Relaxed structures: F-43m InP(111)B on Pnma SrCaGe(001)

8 cells of InP(111)B on 3 of SrCaGe(001), with [10-1] along [100]; the film is strained by +2.4% and −2.8% in the plane and +0.2% along its normal. The learned potential PET-MAD placed the film on the substrate, for up to three pairs of terminations. DFT then relaxed up to 6 Å on each side of the interface, with the rest of the substrate held and the rest of the film rigid, and the same atoms of each slab alone.

The strained slab of F-43m InP(111)B alone (56 In and 56 P atoms), relaxed in r2SCAN+rVV10:
112
Lattice="0 8.089 0 -14.768 0 0 0 0 35.84" pbc="T T F"
In -6.394 0.913 6.991
In -13.778 4.957 6.99
P -11.297 0.915 8.007
P -3.912 4.959 8.008
P -4.095 0.913 8.243
P -11.479 4.958 8.242
P -7.545 2.838 8.294
P -0.161 3.032 8.292
P -0.16 6.883 8.292
P -7.546 7.077 8.293
In -1.539 0.913 8.785
In -8.924 4.958 8.785
In -9.054 0.913 9.186
In -12.477 2.772 9.209
In -5.093 3.1 9.208
In -1.669 4.958 9.185
In -5.094 6.816 9.209
In -12.476 7.145 9.208
P -1.549 0.914 11.479
P -8.932 4.959 11.479
P -8.925 0.914 11.714
P -12.614 2.934 11.725
P -5.23 2.94 11.724
P -1.541 4.959 11.714
P -12.614 6.984 11.724
P -5.23 6.978 11.725
In -13.898 0.915 12.509
In -6.514 0.915 12.509
In -10.206 2.937 12.509
In -2.822 2.937 12.509
In -13.898 4.959 12.509
In -6.514 4.959 12.509
In -10.206 6.981 12.509
In -2.822 6.981 12.509
P -13.857 0.915 15.058
P -6.473 0.915 15.058
P -10.165 2.937 15.058
P -2.781 2.937 15.058
P -13.857 4.959 15.058
P -6.473 4.959 15.058
P -10.165 6.982 15.058
P -2.781 6.982 15.058
In -11.437 0.915 15.913
In -4.053 0.915 15.913
In -7.744 2.937 15.913
In -0.36 2.937 15.913
In -11.437 4.959 15.913
In -4.053 4.959 15.913
In -7.744 6.981 15.913
In -0.36 6.981 15.913
P -11.396 0.915 18.462
P -4.012 0.915 18.462
P -7.704 2.937 18.462
P -0.32 2.937 18.462
P -11.396 4.959 18.462
P -4.012 4.959 18.462
P -7.704 6.982 18.462
P -0.32 6.982 18.462
In -8.975 0.915 19.317
In -1.591 0.915 19.317
In -12.667 2.937 19.317
In -5.283 2.937 19.317
In -8.975 4.959 19.317
In -1.591 4.959 19.317
In -12.667 6.981 19.317
In -5.283 6.981 19.317
P -8.934 0.915 21.866
P -1.55 0.915 21.866
P -12.627 2.937 21.866
P -5.242 2.937 21.866
P -8.934 4.959 21.866
P -1.55 4.959 21.866
P -12.627 6.982 21.866
P -5.242 6.982 21.866
In -13.898 0.915 22.72
In -6.514 0.915 22.72
In -10.206 2.937 22.72
In -2.822 2.937 22.72
In -13.898 4.959 22.72
In -6.514 4.959 22.72
In -10.206 6.981 22.72
In -2.822 6.981 22.72
P -13.922 0.924 25.26
P -6.537 0.903 25.261
P -10.237 2.934 25.258
P -2.851 2.934 25.28
P -13.921 4.948 25.261
P -6.538 4.969 25.26
P -10.235 6.979 25.28
P -2.853 6.979 25.258
In -11.52 0.929 26.146
In -4.136 0.896 26.148
In -7.814 2.936 26.063
In -11.52 4.941 26.148
In -4.136 4.973 26.146
In -0.43 6.981 26.063
In -0.418 2.936 26.159
In -7.802 6.981 26.159
P -4.298 0.622 28.733
P -11.679 1.198 28.731
P -7.841 2.935 28.672
P -11.682 4.666 28.733
P -4.295 5.243 28.731
P -0.457 6.979 28.672
P -0.227 2.933 28.754
P -7.611 6.978 28.754
In -9.222 0.775 28.853
In -1.841 1.049 28.852
In -5.241 2.933 28.861
In -1.838 4.82 28.853
In -9.225 5.093 28.852
In -12.625 6.978 28.861

The interface (30 Ca, 30 Ge, 56 In, 56 P and 30 Sr atoms), relaxed in r2SCAN+rVV10:
202
Lattice="0 8.089 0 -14.768 0 0 0 0 60.48" pbc="T T F"
Sr -11.074 3.718 7.232
Sr -6.151 3.718 7.232
Sr -1.229 3.718 7.232
Ca -13.543 7.097 8.049
Ca -8.62 7.097 8.049
Ca -3.697 7.097 8.049
Ge -13.539 1.967 8.066
Ge -8.616 1.967 8.066
Ge -3.693 1.967 8.066
Ca -11.076 1.132 9.533
Ca -6.154 1.132 9.533
Ca -1.231 1.132 9.533
Ge -11.081 6.144 9.668
Ge -6.159 6.144 9.668
Ge -1.236 6.144 9.668
Sr -13.538 3.943 10.465
Sr -8.615 3.943 10.465
Sr -3.693 3.943 10.465
Sr -13.536 7.968 11.737
Sr -8.614 7.968 11.737
Sr -3.691 7.968 11.737
Ge -11.076 2.159 12.423
Ge -6.153 2.159 12.423
Ge -1.231 2.159 12.423
Ca -11.076 5.239 12.713
Ca -6.153 5.239 12.713
Ca -1.231 5.239 12.713
Ca -13.537 2.85 14.066
Ca -8.615 2.85 14.066
Ca -3.692 2.85 14.066
Ge -13.537 5.931 14.357
Ge -8.615 5.931 14.357
Ge -3.692 5.931 14.357
Sr -11.076 0.174 15.022
Sr -6.153 0.174 15.022
Sr -1.231 0.174 15.022
Sr -11.076 4.219 16.316
Sr -6.153 4.219 16.316
Sr -1.231 4.219 16.316
Ge -13.537 1.886 16.981
Ge -8.615 1.886 16.981
Ge -3.692 1.886 16.981
Ca -13.537 6.894 17.271
Ca -8.615 6.894 17.271
Ca -3.692 6.894 17.271
Ca -11.076 1.195 18.624
Ca -6.153 1.195 18.624
Ca -1.231 1.195 18.624
Ge -11.076 6.203 18.915
Ge -6.153 6.203 18.915
Ge -1.231 6.203 18.915
Sr -13.537 3.87 19.579
Sr -8.615 3.87 19.579
Sr -3.692 3.87 19.579
Sr -13.537 7.915 20.874
Sr -8.615 7.915 20.874
Sr -3.692 7.915 20.874
Ge -11.076 2.159 21.539
Ge -6.153 2.159 21.539
Ge -1.231 2.159 21.539
Ca -11.076 5.239 21.829
Ca -6.153 5.239 21.829
Ca -1.231 5.239 21.829
Ca -13.537 2.85 23.182
Ca -8.615 2.85 23.182
Ca -3.692 2.85 23.182
Ge -13.537 5.931 23.472
Ge -8.615 5.931 23.472
Ge -3.692 5.931 23.472
Sr -1.233 0.205 24.106
Sr -11.074 0.181 24.177
Sr -6.16 0.168 24.154
Sr -11.058 4.127 25.335
Sr -6.13 4.072 25.388
Sr -1.304 4.126 25.366
Ge -13.509 1.799 25.984
Ge -3.634 1.846 26.068
Ge -8.611 1.905 26.081
Ca -3.656 6.939 26.344
Ca -13.609 6.982 26.363
Ca -8.587 7.037 26.549
Ge -6.092 5.936 27.772
Ge -11.154 6.057 27.805
Ca -6.115 1.02 27.942
Ca -1.148 1.053 27.917
Ca -10.964 1.029 28.009
Ge -1.25 6.073 27.975
Sr -13.519 3.937 28.221
Sr -8.673 4.042 28.544
Sr -3.576 3.947 28.594
P -12.249 6.521 29.939
P -8.503 0.339 29.956
P -5.3 6.076 30.02
P -4.969 2.081 30.349
P -0.367 2.548 30.286
P -11.517 2.707 30.265
In -2.534 6.848 30.329
In -13.25 0.795 30.901
In -6.247 0.039 31.21
In -6.431 4.001 31.249
In -10.015 6.813 31.16
In -2.551 1.491 31.261
In -13.273 4.28 31.332
In -9.165 2.48 31.362
P -2.369 6.183 33.287
P -13.425 0.188 33.466
P -9.747 6.235 33.615
P -6.048 0.113 33.717
P -2.392 2.104 33.72
P -6.028 4.21 33.738
P -9.684 2.16 33.793
P -13.447 4.276 33.806
In -0.072 6.323 34.442
In -3.584 0.005 34.498
In -11.078 0.15 34.505
In -14.719 2.148 34.475
In -10.994 4.206 34.516
In -3.561 4.244 34.456
In -7.342 6.207 34.528
In -7.255 2.17 34.563
P -11.056 0.151 37.052
P -3.672 0.151 37.052
P -14.748 2.173 37.052
P -7.364 2.173 37.052
P -11.056 4.196 37.052
P -3.672 4.196 37.052
P -14.748 6.218 37.052
P -7.364 6.218 37.052
In -8.636 0.151 37.906
In -1.252 0.151 37.906
In -12.328 2.173 37.906
In -4.944 2.173 37.906
In -8.636 4.195 37.906
In -1.252 4.195 37.906
In -12.328 6.218 37.906
In -4.944 6.218 37.906
P -8.595 0.151 40.456
P -1.211 0.151 40.456
P -12.287 2.173 40.456
P -4.903 2.173 40.456
P -8.595 4.196 40.456
P -1.211 4.196 40.456
P -12.287 6.218 40.456
P -4.903 6.218 40.456
In -13.558 0.151 41.31
In -6.174 0.151 41.31
In -9.867 2.173 41.31
In -2.482 2.173 41.31
In -13.558 4.195 41.31
In -6.174 4.195 41.31
In -9.867 6.218 41.31
In -2.482 6.218 41.31
P -13.518 0.151 43.86
P -6.134 0.151 43.86
P -9.826 2.173 43.86
P -2.442 2.173 43.86
P -13.518 4.196 43.86
P -6.134 4.196 43.86
P -9.826 6.218 43.86
P -2.442 6.218 43.86
In -11.097 0.151 44.714
In -3.713 0.151 44.714
In -7.405 2.173 44.714
In -0.021 2.173 44.714
In -11.097 4.195 44.714
In -3.713 4.195 44.714
In -7.405 6.218 44.714
In -0.021 6.218 44.714
P -11.056 0.151 47.263
P -3.672 0.151 47.263
P -14.748 2.173 47.263
P -7.364 2.173 47.263
P -11.056 4.196 47.263
P -3.672 4.196 47.263
P -14.748 6.218 47.263
P -7.364 6.218 47.263
In -1.261 0.151 48.029
In -12.332 2.17 48.028
In -4.952 2.177 48.029
In -8.645 4.195 48.029
In -12.336 6.221 48.029
In -4.948 6.214 48.028
In -8.633 0.154 48.359
In -1.249 4.199 48.359
P -1.331 0.141 50.552
P -12.337 2.173 50.55
P -4.969 2.175 50.554
P -8.715 4.186 50.552
P -12.353 6.22 50.554
P -4.953 6.218 50.55
In -13.678 0.158 50.847
In -6.294 4.202 50.847
P -8.65 0.149 51.144
P -1.266 4.194 51.144
In -5.961 0.145 51.729
In -2.67 1.999 51.72
In -13.345 4.19 51.729
In -10.054 6.044 51.72
In -10.052 2.343 51.752
In -2.668 6.387 51.752
P -3.766 0.15 53.306
P -11.15 4.195 53.306

The strained slab of F-43m InP(111)B alone (56 In and 56 P atoms), relaxed in r2SCAN+rVV10:
112
Lattice="0 8.089 0 -14.768 0 0 0 0 38.4" pbc="T T F"
P -8.42 0.231 7.598
P -4.805 2.164 7.56
P -12.19 2.34 7.563
P -1.036 4.275 7.599
P -12.189 6.209 7.56
P -4.806 6.384 7.563
In -12.901 0.229 8.671
In -6.063 0.231 8.671
In -9.988 1.876 8.667
In -2.603 2.629 8.666
In -13.446 4.275 8.67
In -5.517 4.273 8.671
In -2.604 5.921 8.667
In -9.988 6.674 8.666
P -13.477 0.23 11.165
P -6.067 0.23 11.221
P -2.355 2.212 11.18
P -9.74 2.293 11.18
P -13.451 4.275 11.221
P -6.093 4.274 11.165
P -9.739 6.257 11.18
P -2.356 6.338 11.18
In -11.026 0.23 12.03
In -3.678 0.231 12.046
In -7.332 2.238 12.041
In -14.715 2.267 12.041
In -11.062 4.275 12.046
In -3.642 4.275 12.03
In -14.716 6.283 12.041
In -7.332 6.311 12.041
P -11.06 0.231 14.591
P -3.676 0.231 14.591
P -14.752 2.253 14.591
P -7.368 2.253 14.591
P -11.06 4.276 14.591
P -3.676 4.276 14.591
P -14.752 6.298 14.591
P -7.368 6.298 14.591
In -8.639 0.231 15.446
In -1.255 0.231 15.446
In -12.331 2.253 15.446
In -4.947 2.253 15.446
In -8.639 4.276 15.446
In -1.255 4.276 15.446
In -12.331 6.298 15.446
In -4.947 6.298 15.446
P -8.599 0.231 17.995
P -1.215 0.231 17.995
P -12.291 2.253 17.995
P -4.907 2.253 17.995
P -8.599 4.276 17.995
P -1.215 4.276 17.995
P -12.291 6.298 17.995
P -4.907 6.298 17.995
In -13.562 0.231 18.85
In -6.178 0.231 18.85
In -9.87 2.253 18.85
In -2.486 2.253 18.85
In -13.562 4.276 18.85
In -6.178 4.276 18.85
In -9.87 6.298 18.85
In -2.486 6.298 18.85
P -13.521 0.231 21.399
P -6.137 0.231 21.399
P -9.829 2.253 21.399
P -2.445 2.253 21.399
P -13.521 4.276 21.399
P -6.137 4.276 21.399
P -9.829 6.298 21.399
P -2.445 6.298 21.399
In -11.101 0.231 22.254
In -3.717 0.231 22.254
In -7.409 2.253 22.254
In -0.025 2.253 22.254
In -11.101 4.276 22.254
In -3.717 4.276 22.254
In -7.409 6.298 22.254
In -0.025 6.298 22.254
P -11.06 0.231 24.803
P -3.676 0.231 24.803
P -14.752 2.253 24.803
P -7.368 2.253 24.803
P -11.06 4.276 24.803
P -3.676 4.276 24.803
P -14.752 6.298 24.803
P -7.368 6.298 24.803
In -1.264 0.231 25.569
In -12.335 2.25 25.568
In -4.956 2.257 25.569
In -8.648 4.276 25.569
In -12.34 6.302 25.569
In -4.952 6.294 25.568
In -8.636 0.234 25.899
In -1.252 4.279 25.899
P -1.334 0.222 28.092
P -12.341 2.253 28.09
P -4.972 2.256 28.093
P -8.718 4.266 28.092
P -12.356 6.3 28.093
P -4.957 6.298 28.09
In -13.681 0.238 28.387
In -6.297 4.282 28.387
P -8.653 0.23 28.684
P -1.269 4.274 28.684
In -5.964 0.226 29.268
In -2.674 2.079 29.259
In -10.056 2.423 29.291
In -13.348 4.27 29.268
In -10.058 6.124 29.259
In -2.672 6.468 29.291
P -3.77 0.231 30.846
P -11.154 4.275 30.846
